Relaxed structures from a DFT study of these cases:
- bis(ethylbenzene)molybdenum adsorbed on a full inhibitor layer of 3-hexyne (bound by hexyne → C6H9* + ½ H2; 3.3 per nm²) on bare Mo(110)
- the reaction Mo(PhEt)2 → C16H19Mo* + H* (by C-H scission; Mo(PhEt)2 = bis(ethylbenzene)molybdenum) at a full inhibitor layer of 3-hexyne (bound by hexyne → C6H9* + ½ H2; 3.3 per nm²) on bare Mo(110)
- the reaction Mo(PhEt)2 → Mo(PhEt)* + PhEt* (Mo(PhEt)2 = bis(ethylbenzene)molybdenum) at a full inhibitor layer of 3-hexyne (bound by hexyne → C6H9* + ½ H2; 3.3 per nm²) on bare Mo(110)
- bis(ethylbenzene)molybdenum adsorbed on a full inhibitor layer of 3-hexyne (bound by hexyne → C6H9* + ½ H2; 3.3 per nm²), less one molecule per cell, on bare Mo(110)
- the reaction Mo(PhEt)2 → C16H19Mo* + H* (by C-H scission; Mo(PhEt)2 = bis(ethylbenzene)molybdenum) at a full inhibitor layer of 3-hexyne (bound by hexyne → C6H9* + ½ H2; 3.3 per nm²), less one molecule per cell, on bare Mo(110)

They can include metastable forms and reference structures, such as a clean host or a free molecule. Learned potentials proposed many of the starting structures, and made any amorphous part.

A slab (C40H56Mo89), relaxed in r2SCAN+rVV10 with the first 44 atoms held:
185
Lattice="12.9631 0 0 -6.1003 11.8623 0 0 0 30" pbc="T T F"
Mo 6.482 0 6
Mo 9.15 0.539 6
Mo 11.819 1.078 6
Mo 1.525 1.618 6
Mo 4.194 2.157 6
Mo 6.863 2.696 6
Mo 9.532 3.235 6
Mo -0.762 3.774 6
Mo 1.906 4.314 6
Mo 4.575 4.853 6
Mo 7.244 5.392 6
Mo -3.05 5.931 6
Mo -0.381 6.47 6
Mo 2.288 7.01 6
Mo 4.957 7.549 6
Mo 7.625 8.088 6
Mo -2.669 8.627 6
Mo 0 9.166 6
Mo 2.669 9.706 6
Mo 5.338 10.245 6
Mo -4.957 10.784 6
Mo -2.288 11.323 6
Mo 0 0 8.223
Mo 2.669 0.539 8.223
Mo 5.338 1.078 8.223
Mo 8.007 1.618 8.223
Mo 10.676 2.157 8.223
Mo 0.381 2.696 8.223
Mo 3.05 3.235 8.223
Mo 5.719 3.774 8.223
Mo 8.388 4.314 8.223
Mo -1.906 4.853 8.223
Mo 0.763 5.392 8.223
Mo 3.431 5.931 8.223
Mo 6.1 6.47 8.223
Mo 8.769 7.01 8.223
Mo -1.525 7.549 8.223
Mo 1.144 8.088 8.223
Mo 3.813 8.627 8.223
Mo 6.482 9.166 8.223
Mo -3.813 9.706 8.223
Mo -1.144 10.245 8.223
Mo 1.525 10.784 8.223
Mo 4.194 11.323 8.223
Mo 9.164 0.539 10.419
Mo 11.823 1.069 10.402
Mo 6.868 2.7 10.41
Mo 1.897 4.331 10.434
Mo 7.63 8.059 10.431
Mo -2.686 8.655 10.425
Mo 0.015 9.176 10.441
Mo 1.518 1.627 10.474
Mo 4.19 2.148 10.467
Mo 9.528 3.234 10.472
Mo -0.752 3.771 10.475
Mo 4.561 4.842 10.477
Mo 7.231 5.402 10.475
Mo -3.048 5.933 10.487
Mo -0.384 6.467 10.475
Mo 2.266 6.999 10.463
Mo 4.947 7.541 10.478
Mo 2.671 9.704 10.469
Mo 5.355 10.247 10.478
Mo -4.956 10.781 10.477
Mo -2.283 11.337 10.452
Mo 0.386 11.855 10.455
Mo -1.531 7.723 12.509
Mo -3.826 9.702 12.527
Mo 5.365 1.092 12.582
Mo 7.976 1.54 12.636
Mo 10.697 2.137 12.608
Mo 0.361 2.712 12.596
Mo 5.708 3.745 12.622
Mo 8.379 4.217 12.644
Mo 6.12 6.415 12.647
Mo 6.492 9.106 12.611
Mo 1.553 10.77 12.594
Mo 4.243 11.278 12.627
Mo 0.088 0.023 12.713
Mo 2.711 0.474 12.679
Mo 3.008 3.184 12.671
Mo 0.624 5.518 12.731
Mo 3.445 5.934 12.656
Mo 8.816 6.965 12.683
Mo 1.231 8.129 12.707
Mo 3.819 8.621 12.663
Mo -1.159 10.301 12.692
Mo -1.999 4.798 12.793
H 0.504 9.666 13.727
C 9.059 2.591 14.113
C -0.992 6.347 14.058
C -2.42 6.514 14.096
C 5.767 10.786 14.142
C 4.022 4.352 14.161
C 5.08 5.293 14.224
C 4.904 9.662 14.212
C 10.054 3.571 14.326
C 4.535 0.076 14.499
C 0.307 6.669 14.647
H 0.494 7.792 14.623
H 3.456 0.308 14.722
H 5.032 1.064 14.683
H 8.581 7.07 14.847
C 8.23 1.683 14.882
C 3.402 3.281 14.901
C 6.799 11.366 14.945
H 1.403 4.008 15.205
C -3.367 6.764 15.241
H 8.755 0.833 15.32
H 4.122 2.594 15.349
H 6.574 3.017 15.255
H 7.712 9.457 15.322
H -1.149 9.958 15.335
H 12.691 0.472 15.392
H 6.086 6.772 15.41
H 3.864 8.221 15.421
H -0.657 2.524 15.537
C 5.705 5.748 15.539
C 4.463 9.131 15.567
C -1.051 11.019 15.621
C 2.148 3.403 15.724
H 6.593 5.134 15.726
H -2.792 8.786 15.703
H 0.029 11.177 15.719
C 7.187 2.286 15.79
C 10.534 3.723 15.77
H 9.375 5.829 15.758
H 2.75 10.422 15.814
C -5.292 10.456 15.772
H -4.267 10.819 15.85
H 1.706 2.414 15.884
H -1.872 4.652 15.895
H 10.901 1.608 16.091
C 0.68 6.264 16.062
H 5.35 8.826 16.137
H 6.518 1.532 16.214
C 11.426 2.562 16.186
H 1.763 6.213 16.189
C -2.923 7.835 16.218
H 0.265 5.29 16.319
H 9.665 3.767 16.439
C 3.654 10.143 16.366
H 4.235 11.051 16.547
H 3.209 1.065 16.596
H 7.658 2.814 16.633
H 3.868 6.256 16.581
H 2.326 3.859 16.711
H -1.97 7.554 16.67
C 4.785 5.69 16.754
H 0.292 6.991 16.787
H 7.294 10.35 16.8
H 4.504 4.659 16.974
H -3.655 7.981 17.016
C -1.742 11.127 16.975
H -1.199 2.673 17.22
C 3.381 0.245 17.28
H 3.353 9.726 17.33
H 7.997 0.535 17.591
H 5.283 6.108 17.633
H -0.72 9.377 17.732
C -1.496 10.108 17.932
H 6.474 2.578 18.261
C 2.573 0.137 18.441
H 10.268 0.979 18.542
H 1.806 0.878 18.635
C 8.169 0.436 18.665
H 9.189 2.348 18.828
H 2.29 11.245 18.85
Mo 4.724 0.19 19.132
C 9.367 1.297 19.069
C 6.178 1.966 19.103
C -2.293 9.988 19.098
C -3.331 10.922 19.336
C 6.925 0.805 19.424
H 4.453 3.202 19.566
C 5.027 2.326 19.846
H -2.11 9.185 19.802
H 9.553 1.228 20.143
H -3.938 10.841 20.23
C 6.504 0.014 20.53
H 0.957 10.978 20.781
C 4.629 1.535 20.953
C 5.374 0.385 21.299
H 3.738 1.792 21.514
H -1.044 11.626 22.127

A slab (C40H56Mo89), relaxed in r2SCAN+rVV10 with the first 44 atoms held:
185
Lattice="12.9631 0 0 -6.1003 11.8623 0 0 0 30" pbc="T T F"
Mo 6.482 0 6
Mo 9.15 0.539 6
Mo 11.819 1.078 6
Mo 1.525 1.618 6
Mo 4.194 2.157 6
Mo 6.863 2.696 6
Mo 9.532 3.235 6
Mo -0.762 3.774 6
Mo 1.906 4.314 6
Mo 4.575 4.853 6
Mo 7.244 5.392 6
Mo -3.05 5.931 6
Mo -0.381 6.47 6
Mo 2.288 7.01 6
Mo 4.957 7.549 6
Mo 7.625 8.088 6
Mo -2.669 8.627 6
Mo 0 9.166 6
Mo 2.669 9.706 6
Mo 5.338 10.245 6
Mo -4.957 10.784 6
Mo -2.288 11.323 6
Mo 0 0 8.223
Mo 2.669 0.539 8.223
Mo 5.338 1.078 8.223
Mo 8.007 1.618 8.223
Mo 10.676 2.157 8.223
Mo 0.381 2.696 8.223
Mo 3.05 3.235 8.223
Mo 5.719 3.774 8.223
Mo 8.388 4.314 8.223
Mo -1.906 4.853 8.223
Mo 0.763 5.392 8.223
Mo 3.431 5.931 8.223
Mo 6.1 6.47 8.223
Mo 8.769 7.01 8.223
Mo -1.525 7.549 8.223
Mo 1.144 8.088 8.223
Mo 3.813 8.627 8.223
Mo 6.482 9.166 8.223
Mo -3.813 9.706 8.223
Mo -1.144 10.245 8.223
Mo 1.525 10.784 8.223
Mo 4.194 11.323 8.223
Mo 9.162 0.54 10.428
Mo 11.825 1.068 10.402
Mo 6.866 2.699 10.411
Mo 1.896 4.334 10.428
Mo 7.631 8.057 10.428
Mo -2.683 8.655 10.425
Mo 0.018 9.175 10.44
Mo 1.518 1.63 10.467
Mo 4.191 2.149 10.465
Mo 9.525 3.232 10.472
Mo -0.753 3.772 10.472
Mo 4.561 4.845 10.474
Mo 7.231 5.398 10.478
Mo -3.049 5.932 10.484
Mo -0.385 6.468 10.474
Mo 2.266 7.004 10.465
Mo 4.948 7.542 10.48
Mo 2.67 9.703 10.475
Mo 5.352 10.247 10.477
Mo -4.953 10.778 10.467
Mo -2.286 11.338 10.452
Mo 0.384 11.851 10.462
Mo -1.53 7.73 12.511
Mo -3.827 9.704 12.529
Mo 5.369 1.1 12.585
Mo 10.706 2.14 12.602
Mo 0.366 2.724 12.598
Mo 5.711 3.744 12.627
Mo 6.12 6.409 12.649
Mo 6.502 9.108 12.608
Mo 1.545 10.767 12.612
Mo 4.245 11.271 12.629
Mo 0.084 0.036 12.695
Mo 2.705 0.474 12.675
Mo 7.982 1.535 12.652
Mo 3.005 3.187 12.651
Mo 8.377 4.202 12.656
Mo 0.62 5.52 12.723
Mo 3.444 5.94 12.653
Mo 8.815 6.964 12.676
Mo 1.228 8.134 12.715
Mo 3.825 8.627 12.674
Mo -1.169 10.312 12.702
Mo -2.002 4.796 12.786
H 0.469 9.678 13.753
C -0.998 6.34 14.049
C 9.095 2.568 14.124
C 4 4.363 14.149
C -2.429 6.505 14.079
C 5.825 10.764 14.12
C 5.073 5.286 14.223
C 4.935 9.666 14.219
C 10.066 3.573 14.331
C 4.494 0.029 14.492
H 5.044 1.009 14.619
H 3.431 0.341 14.712
C 0.299 6.645 14.65
H 0.492 7.764 14.662
H 8.554 7.037 14.806
C 8.343 1.603 14.898
C 3.408 3.262 14.866
C 6.772 11.492 14.923
H 1.351 3.81 15.195
C -3.395 6.733 15.208
H 12.5 0.555 15.35
H 8.932 0.758 15.253
H 4.149 2.575 15.262
H -4.846 9.859 15.329
H 6.137 6.712 15.425
H 6.631 2.793 15.486
H 3.898 8.272 15.486
C 5.688 5.714 15.551
C 4.532 9.161 15.594
H -1.342 10.021 15.629
H -0.673 2.535 15.656
C 2.162 3.291 15.71
H 9.343 5.795 15.715
H -2.867 8.755 15.673
C -1.139 11.09 15.737
C 10.525 3.76 15.779
H 6.53 5.045 15.767
C -5.225 10.763 15.819
H -0.05 11.179 15.777
C 7.345 2.086 15.92
H 1.834 2.266 15.908
H -1.871 4.685 15.883
H 2.857 10.48 15.902
C 0.672 6.166 16.039
H 5.434 8.836 16.129
H -4.37 11.389 16.084
H 10.853 1.659 16.201
H 0.283 5.166 16.229
H 1.755 6.136 16.173
C -2.984 7.804 16.194
H 6.791 1.249 16.346
C 11.388 2.608 16.269
H 9.642 3.844 16.424
C 3.794 10.216 16.404
H 3.849 6.336 16.52
H 4.396 11.123 16.503
H 2.311 3.788 16.68
C 4.73 5.729 16.736
H -2.029 7.545 16.66
H 4.851 1.797 16.835
H 7.839 2.593 16.763
H 0.255 6.833 16.804
H 7.265 10.455 16.764
H 4.388 4.718 16.968
H -3.737 7.93 16.976
C -1.771 11.559 17.042
H -1.27 2.759 17.308
C 4.336 1.062 17.438
H 3.561 9.85 17.405
H 5.217 6.141 17.624
H 1.141 9.101 17.551
H -2.395 9.58 17.65
C -2.413 10.629 17.902
H 1.843 11.404 17.878
C 3.69 1.49 18.626
H 2.224 7.133 18.625
C 0.959 8.9 18.611
H 0.025 8.331 18.668
C 1.32 11.413 18.827
H 3.714 2.538 18.902
H 7.665 1.689 19.11
C -3.065 11.045 19.09
C 2.099 8.059 19.19
H 3.044 8.604 19.163
Mo -0.9 11.735 19.167
C 0.779 10.203 19.339
C 3.029 0.55 19.45
C 7.26 0.775 19.526
H -3.543 10.312 19.728
H 1.898 7.799 20.231
H 2.55 0.87 20.367
C 0.071 10.246 20.57
C 6.558 0.801 20.755
H -0.362 9.333 20.965
H 6.42 1.737 21.282
C -0.092 11.467 21.275
H -0.643 11.484 22.207

A slab (C24H36Mo88), relaxed in r2SCAN+rVV10 with the first 44 atoms held:
148
Lattice="12.9631 0 0 -6.1003 11.8623 0 0 0 25" pbc="T T F"
Mo 6.482 0 6
Mo 9.15 0.539 6
Mo 11.819 1.078 6
Mo 1.525 1.618 6
Mo 4.194 2.157 6
Mo 6.863 2.696 6
Mo 9.532 3.235 6
Mo -0.762 3.774 6
Mo 1.906 4.314 6
Mo 4.575 4.853 6
Mo 7.244 5.392 6
Mo -3.05 5.931 6
Mo -0.381 6.47 6
Mo 2.288 7.01 6
Mo 4.957 7.549 6
Mo 7.625 8.088 6
Mo -2.669 8.627 6
Mo 0 9.166 6
Mo 2.669 9.706 6
Mo 5.338 10.245 6
Mo -4.957 10.784 6
Mo -2.288 11.323 6
Mo 0 0 8.223
Mo 2.669 0.539 8.223
Mo 5.338 1.078 8.223
Mo 8.007 1.618 8.223
Mo 10.676 2.157 8.223
Mo 0.381 2.696 8.223
Mo 3.05 3.235 8.223
Mo 5.719 3.774 8.223
Mo 8.388 4.314 8.223
Mo -1.906 4.853 8.223
Mo 0.763 5.392 8.223
Mo 3.431 5.931 8.223
Mo 6.1 6.47 8.223
Mo 8.769 7.01 8.223
Mo -1.525 7.549 8.223
Mo 1.144 8.088 8.223
Mo 3.813 8.627 8.223
Mo 6.482 9.166 8.223
Mo -3.813 9.706 8.223
Mo -1.144 10.245 8.223
Mo 1.525 10.784 8.223
Mo 4.194 11.323 8.223
Mo 9.158 0.532 10.434
Mo 11.821 1.069 10.402
Mo 6.87 2.699 10.409
Mo 1.898 4.332 10.422
Mo 7.635 8.059 10.441
Mo -2.693 8.654 10.422
Mo 0.03 9.192 10.433
Mo -2.287 11.343 10.435
Mo 1.515 1.633 10.463
Mo 4.197 2.15 10.461
Mo 9.526 3.228 10.48
Mo -0.761 3.773 10.478
Mo 4.562 4.848 10.477
Mo 7.235 5.4 10.475
Mo 9.908 5.928 10.504
Mo -0.383 6.465 10.461
Mo 2.277 7.006 10.469
Mo 4.952 7.543 10.488
Mo 2.672 9.7 10.476
Mo 5.352 10.245 10.481
Mo -4.952 10.776 10.472
Mo 0.384 11.86 10.453
Mo -1.494 7.728 12.487
Mo -3.787 9.754 12.542
Mo 2.685 0.54 12.638
Mo 5.302 1.065 12.584
Mo 7.959 1.521 12.63
Mo 10.685 2.144 12.613
Mo 0.348 2.739 12.593
Mo 5.717 3.746 12.602
Mo 6.512 9.108 12.618
Mo -1.12 10.265 12.586
Mo 1.505 10.732 12.638
Mo 4.238 11.267 12.631
Mo 0.064 0.039 12.686
Mo 3.019 3.182 12.662
Mo 8.372 4.213 12.665
Mo 0.637 5.505 12.696
Mo 3.468 5.911 12.668
Mo 6.131 6.407 12.663
Mo 8.833 6.972 12.688
Mo 1.24 8.136 12.69
Mo 3.827 8.62 12.685
Mo -2.013 4.796 12.828
C -0.941 6.318 14.034
C 9.024 2.57 14.125
C -2.359 6.572 14.101
C 5.846 10.769 14.131
C 4.065 4.274 14.167
C 5.094 5.25 14.233
C 4.938 9.687 14.224
C 10.005 3.567 14.34
C 0.366 6.686 14.588
H 0.485 7.821 14.607
C 8.242 1.6 14.866
C 3.5 3.151 14.888
C 6.818 11.485 14.916
H 8.763 7.314 14.959
H 1.448 3.718 15.245
H 8.816 0.76 15.254
H 4.249 2.455 15.27
C -3.185 6.981 15.299
H -4.842 9.802 15.257
H 12.565 0.542 15.376
H 6.576 2.879 15.371
H 6.187 6.688 15.392
C 5.735 5.695 15.542
H 3.911 8.263 15.461
H -2.372 8.982 15.489
C 4.523 9.166 15.59
H -0.746 2.551 15.707
C 2.258 3.182 15.743
C 7.136 2.041 15.795
C 10.438 3.76 15.792
H 6.578 5.027 15.751
C -5.139 10.734 15.754
H 1.916 2.16 15.93
H -1.952 4.682 15.902
H 9.567 6.116 15.931
C 0.837 6.192 15.943
H 2.82 10.459 15.883
H -4.23 11.319 15.925
H 6.431 1.224 15.977
H 1.921 6.07 15.971
C -2.568 8.108 16.118
H 5.423 8.852 16.135
H 10.772 1.651 16.186
H 0.385 5.228 16.177
C 11.294 2.604 16.291
H 9.541 3.851 16.417
C 3.744 10.191 16.403
H -1.617 7.783 16.546
H 4.332 11.1 16.547
H 3.938 6.372 16.557
H 2.427 3.667 16.715
C 4.801 5.732 16.745
H 0.556 6.893 16.738
H 7.412 10.467 16.738
H 7.529 2.359 16.772
H -3.23 8.409 16.933
H 4.433 4.731 16.976
H -1.402 2.738 17.343
H 3.479 9.794 17.386
H 5.322 6.117 17.624

A slab (C40H56Mo89), relaxed in r2SCAN+rVV10 with the first 44 atoms held:
185
Lattice="12.9631 0 0 -6.1003 11.8623 0 0 0 30" pbc="T T F"
Mo 6.482 0 6
Mo 9.15 0.539 6
Mo 11.819 1.078 6
Mo 1.525 1.618 6
Mo 4.194 2.157 6
Mo 6.863 2.696 6
Mo 9.532 3.235 6
Mo -0.762 3.774 6
Mo 1.906 4.314 6
Mo 4.575 4.853 6
Mo 7.244 5.392 6
Mo -3.05 5.931 6
Mo -0.381 6.47 6
Mo 2.288 7.01 6
Mo 4.957 7.549 6
Mo 7.625 8.088 6
Mo -2.669 8.627 6
Mo 0 9.166 6
Mo 2.669 9.706 6
Mo 5.338 10.245 6
Mo -4.957 10.784 6
Mo -2.288 11.323 6
Mo 0 0 8.223
Mo 2.669 0.539 8.223
Mo 5.338 1.078 8.223
Mo 8.007 1.618 8.223
Mo 10.676 2.157 8.223
Mo 0.381 2.696 8.223
Mo 3.05 3.235 8.223
Mo 5.719 3.774 8.223
Mo 8.388 4.314 8.223
Mo -1.906 4.853 8.223
Mo 0.763 5.392 8.223
Mo 3.431 5.931 8.223
Mo 6.1 6.47 8.223
Mo 8.769 7.01 8.223
Mo -1.525 7.549 8.223
Mo 1.144 8.088 8.223
Mo 3.813 8.627 8.223
Mo 6.482 9.166 8.223
Mo -3.813 9.706 8.223
Mo -1.144 10.245 8.223
Mo 1.525 10.784 8.223
Mo 4.194 11.323 8.223
Mo 9.158 0.528 10.447
Mo 11.836 1.05 10.435
Mo 1.499 1.647 10.446
Mo 4.196 2.181 10.436
Mo 6.87 2.714 10.398
Mo 1.895 4.333 10.421
Mo 0.02 9.157 10.431
Mo -4.939 10.769 10.44
Mo -2.32 11.333 10.419
Mo 0.375 11.848 10.438
Mo 9.539 3.226 10.487
Mo -0.76 3.762 10.482
Mo 4.568 4.859 10.479
Mo 7.249 5.406 10.478
Mo -3.04 5.918 10.508
Mo -0.394 6.454 10.469
Mo 2.273 7.001 10.456
Mo 4.951 7.542 10.466
Mo 7.676 8.093 10.456
Mo -2.66 8.65 10.452
Mo 2.673 9.705 10.462
Mo 5.334 10.263 10.457
Mo 5.347 1.133 12.52
Mo 2.622 0.565 12.561
Mo 7.938 1.537 12.625
Mo 10.648 2.122 12.617
Mo 0.346 2.735 12.572
Mo 5.725 3.789 12.624
Mo 3.493 5.914 12.649
Mo -1.546 7.68 12.556
Mo 1.217 8.086 12.61
Mo 6.49 9.081 12.597
Mo 1.514 10.75 12.643
Mo 4.196 11.253 12.634
Mo 0.006 0.017 12.688
Mo 3.018 3.206 12.669
Mo 8.364 4.227 12.675
Mo 0.639 5.492 12.693
Mo 6.173 6.425 12.69
Mo 8.838 6.955 12.719
Mo 3.802 8.598 12.651
Mo -1.007 10.28 12.653
Mo -2.023 4.792 12.875
Mo -3.723 9.78 12.897
C 8.977 2.565 14.135
C -0.911 6.283 14.078
C 4.042 4.36 14.169
C -2.328 6.502 14.246
C 4.938 9.595 14.155
C 5.112 5.289 14.267
C -1.407 11.72 14.323
C 10.019 3.488 14.371
H 4.941 0.936 14.533
C 6.22 10.3 14.451
C -2.848 11.401 14.457
C 0.416 6.698 14.56
H 0.477 7.831 14.575
H 2.638 0.458 14.667
Mo 7.902 8.878 14.662
C -0.423 10.764 14.848
C 6.099 11.704 14.812
H 11.145 0.127 14.942
C 8.129 1.637 14.87
C 3.485 3.24 14.898
H 3.437 8.248 14.994
H 0.573 11.199 14.99
H 8.657 0.79 15.31
H 4.26 2.579 15.289
H 6.476 2.964 15.257
H 1.381 3.587 15.325
C 4.253 8.925 15.341
C -3.242 10.249 15.287
H 6.157 6.655 15.527
C 5.717 5.651 15.621
C -2.991 6.76 15.587
H -3.399 7.797 15.58
H -0.006 1.63 15.731
H 2.11 5.969 15.684
H 9.114 6.091 15.711
H 1.125 0.292 15.797
C 7.056 2.196 15.775
C 2.293 3.255 15.825
C 10.488 3.655 15.812
H -1.453 4.04 15.787
H 6.579 4.996 15.79
C 1.053 6.188 15.838
H 4.966 8.267 15.848
H -4.178 10.466 15.848
H 2.897 10.529 15.85
C 0.071 0.549 15.85
C -0.878 9.958 15.972
H 6.361 1.421 16.109
H 10.763 1.531 16.23
H 2.125 2.24 16.186
H 0.568 5.271 16.166
C -2.204 9.746 16.174
H 9.877 4.432 16.274
C 3.659 9.914 16.335
H 1.005 9.106 16.5
H -1.205 7.349 16.615
C 10.43 2.435 16.731
H 7.475 2.661 16.682
H 2.441 3.894 16.705
H 3.894 6.205 16.667
H 0.971 6.912 16.656
H 4.427 10.582 16.732
C 4.778 5.584 16.818
C -2.064 6.716 16.798
H 12.684 0.311 16.865
H 4.447 4.56 16.989
H -1.703 5.71 16.993
C 0.143 9.563 16.999
H 9.423 2.25 17.103
H -2.528 9.232 17.072
H 6.648 9.943 17.11
H 3.198 9.39 17.176
H 1.128 11.501 17.218
H 6.692 7.488 17.252
H 11.079 2.597 17.596
H 5.277 5.928 17.727
H -2.573 7.081 17.69
H -0.278 8.812 17.673
H 8.3 5.531 17.827
C 7.321 9.459 17.811
C 0.624 10.754 17.833
C 7.344 8.072 17.892
H -0.222 11.239 18.325
C -4.823 10.219 18.645
H 1.329 10.43 18.602
H -4.827 11.301 18.576
C 8.145 5.899 18.849
C 8.165 7.407 18.81
H 7.132 5.575 19.115
H -2.792 5.514 19.534
C -3.997 8.182 19.646
C -4.005 9.574 19.56
H 9.069 4.15 19.704
C 9.145 5.236 19.783
H -3.364 10.153 20.215
H -3.347 7.702 20.367
H 8.965 5.507 20.825
